Relaxed structures: P-3m1 SrMg2Sb2(0001) on Aea2 Si2CN4(100)

5 cells of SrMg2Sb2(0001) on 3 of Si2CN4(100), with [11-20] along [001]; the film is strained by +2.6% and +2.4% in the plane and −1.5% along its normal. The learned potential PET-MAD placed the film on the substrate, for up to three pairs of terminations. DFT then relaxed up to 6 Å on each side of the interface, with the rest of the substrate held and the rest of the film rigid, and the same atoms of each slab alone.

The interface (21 C, 30 Mg, 84 N, 30 Sb, 42 Si and 15 Sr atoms), relaxed in r2SCAN+rVV10:
222
Lattice="4.8351 0 0 -2.4176 20.9052 0 0 0 53.76" pbc="T T F"
N 4.102 2.68 6.853
N 1.685 9.649 6.853
N -0.733 16.617 6.853
N 1.886 0.836 7.279
Si 2.612 2.332 7.347
N -0.152 5.425 7.34
C -0.287 6.603 7.309
N -0.531 7.804 7.279
Si 0.195 9.3 7.347
N 2.265 12.393 7.34
C 2.13 13.571 7.309
N 1.886 14.773 7.279
Si 2.612 16.269 7.347
N -0.152 19.361 7.34
C -0.287 20.54 7.309
Si -0.022 3.79 7.869
Si 2.396 10.758 7.869
Si -0.022 17.727 7.869
N 1.663 3.497 8.145
N -0.755 10.465 8.145
N 1.663 17.433 8.145
N 4.098 3.741 9.485
N 1.68 10.709 9.485
N -0.738 17.678 9.485
Si 2.419 4.102 9.604
Si 0.001 11.07 9.604
Si 2.419 18.039 9.604
N 2.147 5.763 9.787
N -0.27 12.732 9.787
N 2.147 19.7 9.787
C 2.201 6.93 10.086
C -0.217 13.898 10.086
C 2.201 20.867 10.086
N 4.607 1.131 10.373
N 2.189 8.1 10.373
N -0.228 15.068 10.373
Si 0.004 2.788 10.712
Si 2.422 9.756 10.712
Si 0.004 16.725 10.712
N 1.672 3.189 10.871
N -0.746 10.158 10.871
N 1.672 17.126 10.871
N 4.098 3.167 12.223
N 1.681 10.136 12.223
N -0.737 17.104 12.223
Si 2.423 2.816 12.377
Si 0.005 9.784 12.377
Si 2.423 16.752 12.377
N 2.144 1.196 12.762
N -0.274 8.164 12.762
N 2.144 15.133 12.762
C 2.175 0 12.903
C -0.242 6.968 12.903
C 2.175 13.937 12.903
N -0.274 5.772 13.044
N 2.144 12.741 13.044
N -0.274 19.709 13.044
Si 0.005 4.153 13.428
Si 2.423 11.121 13.428
Si 0.005 18.09 13.428
N 1.681 3.801 13.583
N -0.737 10.769 13.583
N 1.681 17.738 13.583
N 4.098 3.801 14.946
N 1.681 10.769 14.946
N -0.737 17.738 14.946
Si 2.423 4.153 15.101
Si 0.005 11.121 15.101
Si 2.423 18.09 15.101
N 2.144 5.772 15.485
N -0.274 12.741 15.485
N 2.144 19.709 15.485
C 4.593 0 15.626
C 2.175 6.968 15.626
C -0.242 13.937 15.626
N 4.561 1.196 15.767
N 2.144 8.164 15.767
N -0.274 15.133 15.767
Si 0.005 2.816 16.152
Si 2.423 9.784 16.152
Si 0.005 16.752 16.152
N 1.681 3.167 16.306
N -0.737 10.136 16.306
N 1.681 17.104 16.306
N 4.098 3.167 17.669
N 1.681 10.136 17.669
N -0.737 17.104 17.669
Si 2.423 2.816 17.824
Si 0.005 9.784 17.824
Si 2.423 16.752 17.824
N 2.144 1.196 18.208
N -0.274 8.164 18.208
N 2.144 15.133 18.208
C 2.175 0 18.35
C -0.242 6.968 18.35
C 2.175 13.937 18.35
N -0.274 5.772 18.491
N 2.144 12.741 18.491
N -0.274 19.709 18.491
Si 0.005 4.153 18.875
Si 2.423 11.121 18.875
Si 0.005 18.09 18.875
N 1.681 3.801 19.03
N -0.737 10.769 19.03
N 1.681 17.738 19.03
N 4.063 3.784 20.379
N 1.658 10.764 20.392
N -0.673 17.741 20.418
Si -0.017 11.128 20.547
Si 2.48 18.092 20.537
Si 2.39 4.138 20.551
N 2.149 5.775 20.916
N 2.192 19.714 20.938
N -0.292 12.751 20.963
C 4.568 -0.001 21.127
C 2.138 6.96 21.105
C -0.197 13.947 21.096
N -0.163 15.141 21.243
N 4.463 1.181 21.333
N 2.062 8.146 21.316
Si -0.078 2.826 21.623
Si 2.369 9.784 21.618
Si 0.13 16.771 21.625
N 1.603 3.146 21.722
N -0.78 10.121 21.729
N 1.818 17.061 21.736
N 3.958 3.297 23.113
N 1.605 10.174 23.13
Si 2.617 16.646 23.223
N -0.563 17.138 23.177
Si 2.303 2.862 23.276
N -0.033 5.976 23.299
Si -0.093 9.955 23.296
N 2.481 14.879 23.401
N 2.21 1.124 23.533
C -0.214 7.137 23.509
N -0.467 8.305 23.839
C 2.134 13.807 23.799
C 0.045 20.889 23.807
Si -0.029 4.422 24.133
N 1.718 12.715 24.228
N 0.354 19.771 24.242
N 1.493 3.78 24.417
N -0.805 10.986 24.436
Si 2.356 11.059 24.42
N 1.903 17.344 24.537
Si 0.354 17.989 24.463
Mg 0.117 12.482 25.642
Mg -0.928 8.459 25.912
Mg 2.553 16.525 26.286
Mg 0.806 20.608 26.321
Mg 1.488 3.683 26.39
Sb 3.916 5.305 26.575
Sb 1.499 9.84 26.692
Sb 0.134 17.878 27.071
Sb 0.877 1.059 27.186
Sb 3.103 13.878 27.175
Sr 1.098 6.826 28.881
Sr 3.43 2.525 29.047
Sr 3.379 11.218 29.016
Sr 0.737 15.101 29.003
Sr -1.67 19.4 29.184
Sb 0.897 4.049 31.015
Sb 3.314 8.23 31.015
Sb 0.896 12.411 31.015
Sb -1.521 16.592 31.015
Sb 0.896 20.773 31.015
Mg 0.897 1.261 31.88
Mg 3.314 5.442 31.88
Mg 0.897 9.623 31.88
Mg -1.521 13.804 31.88
Mg 0.897 17.985 31.88
Mg 0.899 4.047 33.905
Mg 3.316 8.228 33.905
Mg 0.899 12.409 33.905
Mg -1.519 16.59 33.905
Mg 0.899 20.771 33.905
Sb 0.896 1.261 34.769
Sb 3.314 5.442 34.769
Sb 0.896 9.623 34.769
Sb -1.521 13.804 34.769
Sb 0.896 17.985 34.769
Sr 3.314 2.653 36.749
Sr 0.897 6.834 36.749
Sr 3.314 11.015 36.749
Sr 0.897 15.196 36.749
Sr -1.521 19.377 36.749
Sb 0.897 4.049 38.727
Sb 3.314 8.23 38.727
Sb 0.896 12.411 38.727
Sb -1.521 16.592 38.727
Sb 0.896 20.773 38.727
Mg 0.897 1.261 39.591
Mg 3.314 5.442 39.591
Mg 0.897 9.623 39.591
Mg -1.521 13.804 39.591
Mg 0.897 17.985 39.591
Mg 0.899 4.047 41.616
Mg 3.316 8.228 41.616
Mg 0.899 12.409 41.616
Mg -1.519 16.59 41.616
Mg 0.899 20.771 41.616
Sb 0.896 1.261 42.48
Sb 3.314 5.442 42.48
Sb 0.896 9.623 42.48
Sb -1.521 13.804 42.48
Sb 0.896 17.985 42.48
Sr 3.316 2.652 44.43
Sr 0.898 6.833 44.43
Sr 3.316 11.014 44.43
Sr 0.898 15.195 44.43
Sr -1.519 19.376 44.43
Sb 0.894 4.046 46.506
Sb 3.312 8.227 46.506
Sb 0.894 12.409 46.506
Sb -1.523 16.59 46.506
Sb 0.894 20.771 46.506
Mg 0.892 1.26 46.994
Mg 3.31 5.441 46.994
Mg 0.892 9.622 46.994
Mg -1.525 13.803 46.994
Mg 0.892 17.984 46.994

The strained slab of P-3m1 SrMg2Sb2(0001) alone (30 Mg, 30 Sb and 15 Sr atoms), relaxed in r2SCAN+rVV10:
75
Lattice="4.8351 0 0 -2.4176 20.9052 0 0 0 33.6" pbc="T T F"
Mg 0.919 4.059 6.554
Mg 3.335 8.24 6.556
Mg 0.919 12.421 6.555
Mg -1.498 16.602 6.555
Mg 0.919 20.783 6.557
Sb 0.92 1.271 7.044
Sb 3.338 5.451 7.043
Sb 0.919 9.632 7.044
Sb -1.497 13.813 7.044
Sb 0.921 17.995 7.043
Sr 3.338 2.66 9.118
Sr 0.92 6.841 9.118
Sr 3.343 11.021 9.119
Sr 0.921 15.203 9.117
Sr -1.495 19.383 9.119
Sb 0.921 4.052 11.067
Sb 3.339 8.233 11.067
Sb 0.921 12.415 11.067
Sb -1.497 16.596 11.067
Sb 0.921 20.777 11.067
Mg 0.921 1.265 11.931
Mg 3.339 5.446 11.931
Mg 0.921 9.627 11.931
Mg -1.497 13.808 11.931
Mg 0.921 17.989 11.931
Mg 0.923 4.05 13.956
Mg 3.341 8.231 13.956
Mg 0.923 12.412 13.956
Mg -1.494 16.593 13.956
Mg 0.923 20.774 13.956
Sb 0.921 1.265 14.821
Sb 3.338 5.446 14.821
Sb 0.921 9.627 14.821
Sb -1.497 13.808 14.821
Sb 0.921 17.989 14.821
Sr 3.339 2.656 16.8
Sr 0.921 6.837 16.8
Sr 3.339 11.018 16.8
Sr 0.921 15.199 16.8
Sr -1.496 19.38 16.8
Sb 0.921 4.052 18.778
Sb 3.339 8.233 18.778
Sb 0.921 12.415 18.778
Sb -1.497 16.596 18.778
Sb 0.921 20.777 18.778
Mg 0.921 1.265 19.642
Mg 3.339 5.446 19.642
Mg 0.921 9.627 19.642
Mg -1.497 13.808 19.642
Mg 0.921 17.989 19.642
Mg 0.923 4.05 21.668
Mg 3.341 8.231 21.668
Mg 0.923 12.412 21.668
Mg -1.494 16.593 21.668
Mg 0.923 20.774 21.668
Sb 0.921 1.265 22.532
Sb 3.338 5.446 22.532
Sb 0.921 9.627 22.532
Sb -1.497 13.808 22.532
Sb 0.921 17.989 22.532
Sr 3.341 2.656 24.482
Sr 0.923 6.837 24.482
Sr 3.341 11.018 24.482
Sr 0.923 15.199 24.482
Sr -1.494 19.38 24.482
Sb 0.919 4.05 26.557
Sb 3.336 8.231 26.557
Sb 0.919 12.412 26.557
Sb -1.499 16.593 26.557
Sb 0.919 20.774 26.557
Mg 0.917 1.263 27.046
Mg 3.334 5.444 27.046
Mg 0.917 9.625 27.046
Mg -1.501 13.806 27.046
Mg 0.917 17.987 27.046
